Relaxed structures from a DFT study of atomic H adsorbed on bare NiSi(010), in the setting Pnma, whose b is the shortest axis

They can include metastable forms and reference structures, such as a clean host or a free molecule. Learned potentials proposed many of the starting structures, and made any amorphous part.

A slab (HNi40Si40), relaxed in r2SCAN+rVV10 with the first 32 atoms held:
81
Lattice="10.1792 0 0 0 11.0949 0 0 0 24" pbc="T T F"
Si 4.181 0.468 5
Si 9.271 0.468 5
Si 1.636 2.305 5
Si 6.726 2.305 5
Ni 5.048 3.819 5
Ni 10.138 3.819 5
Ni 2.503 4.502 5
Ni 7.593 4.502 5
Si 4.181 6.016 5
Si 9.271 6.016 5
Si 1.636 7.853 5
Si 6.726 7.853 5
Ni 5.048 9.367 5
Ni 10.138 9.367 5
Ni 2.503 10.049 5
Ni 7.593 10.049 5
Ni 2.586 1.046 6.674
Ni 7.676 1.046 6.674
Ni 0.041 1.728 6.674
Ni 5.131 1.728 6.674
Si 3.453 3.242 6.674
Si 8.543 3.242 6.674
Si 0.908 5.079 6.674
Si 5.998 5.079 6.674
Ni 2.586 6.593 6.674
Ni 7.676 6.593 6.674
Ni 0.041 7.276 6.674
Ni 5.131 7.276 6.674
Si 3.453 8.79 6.674
Si 8.543 8.79 6.674
Si 0.908 10.627 6.674
Si 5.998 10.627 6.674
Si 4.177 5.848 8.193
Si 9.273 5.853 8.201
Si 1.634 8.01 8.199
Si 6.725 8.02 8.202
Ni 2.469 4.404 8.347
Si 4.159 0.563 8.407
Si 9.253 0.567 8.423
Si 1.629 2.199 8.438
Si 6.716 2.213 8.416
Ni 5.029 3.727 8.371
Ni 10.121 3.724 8.369
Ni 7.563 4.407 8.353
Ni 5.014 9.474 8.376
Ni 10.105 9.463 8.355
Ni 2.483 10.141 8.375
Ni 7.569 10.145 8.389
Ni 2.582 6.602 9.639
Ni 7.675 6.606 9.636
Ni 0.043 7.253 9.642
Ni 5.128 7.251 9.618
Si 0.883 5.144 9.92
Si 5.971 5.16 9.918
Si 3.428 8.703 9.912
Si 8.522 8.704 9.917
Ni 7.622 1.098 10.241
Ni 0.002 1.682 10.235
Ni 5.089 1.705 10.174
Si 3.474 3.321 10.164
Si 8.584 3.323 10.169
Si 0.961 10.567 10.163
Si 5.953 10.594 10.205
Ni 2.563 1.104 10.277
Ni 2.463 4.935 11.531
Ni 7.56 4.942 11.524
Ni 4.988 8.919 11.511
Ni 10.122 8.948 11.499
Si 9.217 0.013 11.592
Si 6.662 2.776 11.597
Ni 4.962 4.198 11.603
Ni 10.075 4.168 11.616
Si 4.261 6.428 11.59
Si 9.377 6.395 11.597
Si 1.733 7.459 11.602
Si 6.806 7.474 11.578
Ni 2.443 9.688 11.596
Ni 7.5 9.709 11.566
Si 1.602 2.739 11.658
Si 4.138 0.098 11.773
H 4.531 0.667 13.099

A slab (HNi40Si40), relaxed in r2SCAN+rVV10 with the first 32 atoms held:
81
Lattice="10.1792 0 0 0 11.0949 0 0 0 24" pbc="T T F"
Si 4.181 0.468 5
Si 9.271 0.468 5
Si 1.636 2.305 5
Si 6.726 2.305 5
Ni 5.048 3.819 5
Ni 10.138 3.819 5
Ni 2.503 4.502 5
Ni 7.593 4.502 5
Si 4.181 6.016 5
Si 9.271 6.016 5
Si 1.636 7.853 5
Si 6.726 7.853 5
Ni 5.048 9.367 5
Ni 10.138 9.367 5
Ni 2.503 10.049 5
Ni 7.593 10.049 5
Ni 2.586 1.046 6.674
Ni 7.676 1.046 6.674
Ni 0.041 1.728 6.674
Ni 5.131 1.728 6.674
Si 3.453 3.242 6.674
Si 8.543 3.242 6.674
Si 0.908 5.079 6.674
Si 5.998 5.079 6.674
Ni 2.586 6.593 6.674
Ni 7.676 6.593 6.674
Ni 0.041 7.276 6.674
Ni 5.131 7.276 6.674
Si 3.453 8.79 6.674
Si 8.543 8.79 6.674
Si 0.908 10.627 6.674
Si 5.998 10.627 6.674
Si 4.177 0.301 8.194
Si 9.273 0.306 8.201
Si 1.634 2.462 8.2
Si 6.725 2.472 8.203
Ni 2.469 9.952 8.348
Ni 5.014 3.926 8.377
Ni 10.105 3.914 8.355
Ni 2.484 4.593 8.373
Ni 7.569 4.597 8.388
Si 4.16 6.11 8.407
Si 9.253 6.114 8.422
Si 1.63 7.747 8.438
Si 6.716 7.761 8.416
Ni 5.028 9.275 8.371
Ni 10.121 9.272 8.367
Ni 7.563 9.955 8.353
Ni 2.58 1.055 9.64
Ni 7.675 1.059 9.639
Ni 0.042 1.706 9.643
Ni 5.128 1.704 9.622
Si 3.426 3.157 9.913
Si 8.521 3.158 9.917
Si 0.881 10.691 9.921
Si 5.971 10.707 9.919
Si 0.962 5.019 10.161
Si 5.955 5.048 10.204
Ni 7.624 6.645 10.239
Ni 0.003 7.228 10.234
Ni 5.091 7.252 10.175
Si 3.474 8.866 10.162
Si 8.586 8.87 10.167
Ni 2.564 6.65 10.277
Ni 4.99 3.378 11.508
Ni 10.123 3.403 11.498
Ni 2.465 10.477 11.528
Ni 7.562 10.487 11.521
Si 9.376 0.846 11.598
Si 4.26 0.877 11.59
Si 1.732 1.914 11.601
Si 6.803 1.928 11.579
Ni 2.444 4.144 11.598
Ni 7.501 4.163 11.569
Si 9.22 5.562 11.593
Si 6.667 8.32 11.596
Ni 4.965 9.74 11.603
Ni 10.077 9.713 11.618
Si 1.604 8.282 11.657
Si 4.14 5.647 11.772
H 4.537 6.216 13.099

A slab (HNi40Si40), relaxed in rev-vdW-DF2 with the first 32 atoms held:
81
Lattice="10.2708 0 0 0 11.1947 0 0 0 24.216" pbc="T T F"
Si 4.219 0.472 5.045
Si 9.354 0.472 5.045
Si 1.651 2.326 5.045
Si 6.787 2.326 5.045
Ni 5.093 3.853 5.045
Ni 10.229 3.853 5.045
Ni 2.526 4.543 5.045
Ni 7.661 4.543 5.045
Si 4.219 6.07 5.045
Si 9.354 6.07 5.045
Si 1.651 7.924 5.045
Si 6.787 7.924 5.045
Ni 5.093 9.451 5.045
Ni 10.229 9.451 5.045
Ni 2.526 10.139 5.045
Ni 7.661 10.139 5.045
Ni 2.609 1.055 6.734
Ni 7.745 1.055 6.734
Ni 0.041 1.744 6.734
Ni 5.177 1.744 6.734
Si 3.484 3.271 6.734
Si 8.62 3.271 6.734
Si 0.916 5.125 6.734
Si 6.052 5.125 6.734
Ni 2.609 6.652 6.734
Ni 7.745 6.652 6.734
Ni 0.041 7.341 6.734
Ni 5.177 7.341 6.734
Si 3.484 8.869 6.734
Si 8.62 8.869 6.734
Si 0.916 10.723 6.734
Si 6.052 10.723 6.734
Si 4.204 5.925 8.283
Si 9.347 5.931 8.292
Si 1.636 8.056 8.29
Si 6.777 8.068 8.293
Ni 5.072 3.774 8.437
Ni 10.21 3.77 8.434
Ni 2.492 4.451 8.416
Ni 7.633 4.455 8.421
Ni 10.196 9.538 8.421
Ni 5.061 9.552 8.445
Ni 2.503 10.218 8.441
Si 4.18 0.561 8.471
Si 9.321 0.565 8.488
Si 1.629 2.226 8.505
Si 6.763 2.24 8.481
Ni 7.635 10.223 8.454
Ni 2.603 6.664 9.771
Ni 7.744 6.672 9.772
Ni 0.041 7.312 9.781
Ni 5.175 7.312 9.751
Si 0.903 5.175 10.008
Si 6.039 5.194 10.004
Si 3.469 8.791 9.997
Si 8.613 8.798 10.006
Ni 5.135 1.721 10.236
Si 3.504 3.342 10.232
Si 8.658 3.343 10.236
Si 0.962 10.669 10.228
Ni 2.586 1.108 10.345
Ni 7.693 1.102 10.303
Ni 0.002 1.7 10.299
Si 6.015 10.694 10.275
Ni 2.487 4.918 11.636
Ni 7.629 4.925 11.627
Ni 5.034 9.05 11.614
Ni 10.215 9.091 11.606
Si 9.305 0.068 11.716
Si 6.722 2.748 11.706
Ni 5.016 4.192 11.688
Ni 10.175 4.155 11.701
Si 4.297 6.424 11.711
Si 9.461 6.38 11.722
Si 1.746 7.591 11.724
Si 6.871 7.608 11.701
Ni 2.47 9.818 11.677
Ni 7.581 9.84 11.658
Si 1.618 2.711 11.768
Si 4.175 0.133 11.855
H 4.572 0.719 13.185

A slab (HNi40Si40), relaxed in vdW-DF2 with the first 32 atoms held:
81
Lattice="10.5823 0 0 0 11.5342 0 0 0 24.9504" pbc="T T F"
Si 4.347 0.486 5.198
Si 9.638 0.486 5.198
Si 1.701 2.396 5.198
Si 6.992 2.396 5.198
Ni 5.248 3.97 5.198
Ni 10.54 3.97 5.198
Ni 2.602 4.68 5.198
Ni 7.894 4.68 5.198
Si 4.347 6.254 5.198
Si 9.638 6.254 5.198
Si 1.701 8.164 5.198
Si 6.992 8.164 5.198
Ni 5.248 9.738 5.198
Ni 10.54 9.738 5.198
Ni 2.602 10.447 5.198
Ni 7.894 10.447 5.198
Ni 2.688 1.087 6.938
Ni 7.98 1.087 6.938
Ni 0.043 1.796 6.938
Ni 5.334 1.796 6.938
Si 3.59 3.37 6.938
Si 8.881 3.37 6.938
Si 0.944 5.28 6.938
Si 6.236 5.28 6.938
Ni 2.688 6.854 6.938
Ni 7.98 6.854 6.938
Ni 0.043 7.564 6.938
Ni 5.334 7.564 6.938
Si 3.59 9.138 6.938
Si 8.881 9.138 6.938
Si 0.944 11.048 6.938
Si 6.236 11.048 6.938
Si 4.303 0.478 8.646
Si 9.606 0.472 8.644
Si 6.959 2.416 8.647
Si 4.31 6.216 8.631
Si 9.605 6.219 8.633
Si 1.659 8.184 8.633
Si 6.956 8.2 8.64
Si 1.683 2.398 8.678
Ni 5.251 3.992 8.665
Ni 10.547 3.985 8.655
Ni 2.603 4.638 8.663
Ni 7.898 4.647 8.662
Ni 5.251 9.788 8.706
Ni 10.539 9.77 8.65
Ni 2.605 10.426 8.667
Ni 7.898 10.427 8.662
Ni 2.644 6.875 10.341
Ni 5.299 7.507 10.346
Ni 7.963 1.144 10.381
Ni 0.017 1.745 10.383
Ni 5.302 1.76 10.371
Si 3.606 3.332 10.411
Si 8.922 3.337 10.4
Si 0.951 5.309 10.382
Si 6.258 5.337 10.378
Ni 7.952 6.907 10.352
Ni 0.009 7.502 10.35
Si 3.57 9.048 10.357
Si 8.909 9.089 10.376
Si 0.966 11.097 10.387
Si 6.245 11.139 10.439
Ni 2.67 1.147 10.481
Ni 5.193 9.726 11.828
Ni 5.228 4.029 11.906
Ni 10.516 4.012 11.945
Ni 2.563 4.666 11.927
Ni 7.886 4.69 11.907
Ni 10.531 9.741 11.896
Ni 2.554 10.364 11.888
Ni 7.878 10.414 11.9
Si 6.978 2.568 12.009
Si 4.314 6.151 12.045
Si 6.961 8.282 12.025
Si 4.294 0.343 12.12
Si 9.632 0.349 12.068
Si 1.664 2.521 12.109
Si 9.639 6.163 12.069
Si 1.677 8.225 12.078
H 4.564 1 13.435

A slab (HNi40Si40), relaxed in RPBE with the first 32 atoms held:
81
Lattice="10.3644 0 0 0 11.2968 0 0 0 24.4368" pbc="T T F"
Si 4.257 0.476 5.091
Si 9.44 0.476 5.091
Si 1.666 2.347 5.091
Si 6.848 2.347 5.091
Ni 5.14 3.889 5.091
Ni 10.322 3.889 5.091
Ni 2.549 4.584 5.091
Ni 7.731 4.584 5.091
Si 4.257 6.125 5.091
Si 9.44 6.125 5.091
Si 1.666 7.996 5.091
Si 6.848 7.996 5.091
Ni 5.14 9.537 5.091
Ni 10.322 9.537 5.091
Ni 2.549 10.232 5.091
Ni 7.731 10.232 5.091
Ni 2.633 1.065 6.795
Ni 7.816 1.065 6.795
Ni 0.042 1.759 6.795
Ni 5.224 1.759 6.795
Si 3.516 3.301 6.795
Si 8.699 3.301 6.795
Si 0.924 5.171 6.795
Si 6.107 5.171 6.795
Ni 2.633 6.713 6.795
Ni 7.816 6.713 6.795
Ni 0.042 7.408 6.795
Ni 5.224 7.408 6.795
Si 3.516 8.95 6.795
Si 8.699 8.95 6.795
Si 0.924 10.82 6.795
Si 6.107 10.82 6.795
Si 4.251 5.934 8.325
Si 9.438 5.933 8.328
Si 1.662 8.181 8.329
Si 6.842 8.191 8.33
Ni 5.116 3.782 8.528
Ni 10.304 3.776 8.525
Ni 2.51 4.468 8.502
Ni 7.695 4.467 8.51
Ni 5.099 9.665 8.528
Ni 10.283 9.654 8.512
Ni 2.525 10.34 8.528
Si 4.231 0.588 8.56
Si 9.419 0.591 8.575
Si 1.659 2.225 8.596
Si 6.833 2.238 8.569
Ni 7.703 10.344 8.55
Ni 2.624 6.73 9.768
Ni 7.808 6.73 9.76
Ni 0.037 7.379 9.765
Ni 5.216 7.383 9.754
Si 0.897 5.246 10.081
Si 6.075 5.261 10.08
Si 3.49 8.862 10.076
Si 8.674 8.853 10.077
Ni 7.755 1.12 10.435
Ni 0 1.707 10.43
Ni 5.176 1.731 10.37
Si 3.546 3.391 10.359
Si 8.752 3.391 10.365
Si 0.994 10.748 10.362
Si 6.058 10.779 10.4
Ni 2.607 1.128 10.482
Ni 2.508 5.056 11.728
Ni 7.697 5.065 11.719
Ni 5.078 9.05 11.721
Ni 10.306 9.076 11.695
Si 1.622 2.819 11.835
Si 6.776 2.856 11.764
Ni 5.055 4.308 11.82
Ni 10.261 4.281 11.83
Si 9.553 6.541 11.781
Si 4.345 6.571 11.78
Si 1.776 7.577 11.785
Si 6.94 7.586 11.76
Ni 2.496 9.838 11.815
Ni 7.635 9.857 11.771
Si 9.377 11.28 11.759
Si 4.211 0.077 11.971
H 4.618 0.627 13.316
